Relaxed surfaces of YNiP (P63/mmc)

Miller indices refer to the conventional cell with roughly a = 3.9 Å, c = 7.7 Å. A slab's termination, or an adsorbate's site, needn't be the most stable one. Unless it was free, the lattice is the bulk crystal's, which may come from another functional.

A (10-12) slab (6 Ni, 6 P and 6 Y atoms), relaxed in RPBE:
18
Lattice="3.9178 0 0 0 10.377 0 0 0 21.2895" pbc="T T F"
Ni 1.959 0.673 7.784
P 0 5.982 7.789
Y 1.959 8.006 8.078
Y 0 3.005 8.265
P 0 10.351 8.366
Ni 1.959 5.103 8.486
Ni 0 8.954 10.149
P 1.959 3.704 10.296
Y 1.959 0.751 10.645
Y 0 5.94 10.645
P 1.959 8.175 10.994
Ni 0 2.926 11.14
Ni 1.959 6.777 12.804
P 0 1.528 12.924
Y 0 8.874 13.024
Y 1.959 3.873 13.211
Ni 1.959 0.829 13.506
P 0 5.897 13.5

A (10-12) slab with C added as an adsorbate (1 C, 12 Ni, 12 P and 12 Y atoms), relaxed in RPBE with the first 20 atoms held:
37
Lattice="7.8355 0 0 0 10.377 0 0 0 21.2895" pbc="T T F"
Ni 1.959 0.673 6.534
Ni 5.877 0.673 6.534
P 0 5.982 6.539
P 3.918 5.982 6.539
Y 1.959 8.006 6.828
Y 5.877 8.006 6.828
Y 0 3.005 7.015
Y 3.918 3.005 7.015
P 0 10.351 7.116
P 3.918 10.351 7.116
Ni 1.959 5.103 7.236
Ni 5.877 5.103 7.236
Ni 0 8.954 8.899
Ni 3.918 8.954 8.899
P 1.959 3.704 9.046
P 5.877 3.704 9.046
Y 1.959 0.751 9.395
Y 5.877 0.751 9.395
Y 0 5.94 9.395
Y 3.918 5.94 9.395
P 5.877 8.129 9.682
P 1.959 8.162 9.725
Ni 0 2.939 9.911
Ni 3.917 2.939 9.911
Ni 5.877 6.683 11.515
P 0.095 1.552 11.725
P 3.823 1.552 11.725
Y 4.143 8.923 11.83
Y 7.61 8.923 11.83
Ni 1.959 7.153 11.876
Y 1.959 3.857 11.962
Y 5.877 3.871 11.983
Ni 5.877 0.903 12.155
P 0.02 5.878 12.226
P 3.898 5.878 12.226
Ni 1.959 0.383 12.294
C 1.959 8.947 12.547

A (10-12) slab with C added as an adsorbate (1 C, 12 Ni, 12 P and 12 Y atoms), relaxed in RPBE with the first 20 atoms held:
37
Lattice="7.8355 0 0 0 10.377 0 0 0 21.2895" pbc="T T F"
Ni 1.959 0.673 6.534
Ni 5.877 0.673 6.534
P 0 5.982 6.539
P 3.918 5.982 6.539
Y 1.959 8.006 6.828
Y 5.877 8.006 6.828
Y 0 3.005 7.015
Y 3.918 3.005 7.015
P 0 10.351 7.116
P 3.918 10.351 7.116
Ni 1.959 5.103 7.236
Ni 5.877 5.103 7.236
Ni 0 8.954 8.899
Ni 3.918 8.954 8.899
P 1.959 3.704 9.046
P 5.877 3.704 9.046
Y 1.959 0.751 9.395
Y 5.877 0.751 9.395
Y 0 5.94 9.395
Y 3.918 5.94 9.395
P 1.966 8.154 9.739
P 5.87 8.154 9.739
Ni 0 2.96 9.778
Ni 3.918 2.912 9.905
Ni 1.971 6.698 11.536
Ni 5.864 6.698 11.536
P 0 1.894 11.643
P 3.918 1.455 11.718
Y 0 8.641 11.809
Y 3.918 8.879 11.813
Y 2.017 3.839 11.983
Y 5.818 3.839 11.983
P 0 5.797 12.235
Ni 1.824 0.707 12.323
Ni 6.011 0.707 12.323
P 3.918 5.875 12.27
C 0 0.431 12.733

A (10-12) slab (12 Ni, 12 P and 12 Y atoms), relaxed in RPBE with the first 20 atoms held:
36
Lattice="7.8355 0 0 0 10.377 0 0 0 21.2895" pbc="T T F"
Ni 1.959 0.673 6.534
Ni 5.877 0.673 6.534
P 0 5.982 6.539
P 3.918 5.982 6.539
Y 1.959 8.006 6.828
Y 5.877 8.006 6.828
Y 0 3.005 7.015
Y 3.918 3.005 7.015
P 0 10.351 7.116
P 3.918 10.351 7.116
Ni 1.959 5.103 7.236
Ni 5.877 5.103 7.236
Ni 0 8.954 8.899
Ni 3.918 8.954 8.899
P 1.959 3.704 9.046
P 5.877 3.704 9.046
Y 1.959 0.751 9.395
Y 5.877 0.751 9.395
Y 0 5.94 9.395
Y 3.918 5.94 9.395
P 1.959 8.174 9.741
P 5.877 8.174 9.741
Ni 0 2.922 9.891
Ni 3.918 2.922 9.891
Ni 1.959 6.772 11.553
Ni 5.877 6.773 11.554
P 0 1.516 11.671
P 3.918 1.516 11.671
Y 0 8.867 11.771
Y 3.918 8.867 11.771
Y 1.959 3.87 11.956
Y 5.877 3.869 11.955
P 0 5.89 12.245
P 3.918 5.89 12.245
Ni 1.959 0.827 12.253
Ni 5.877 0.828 12.254
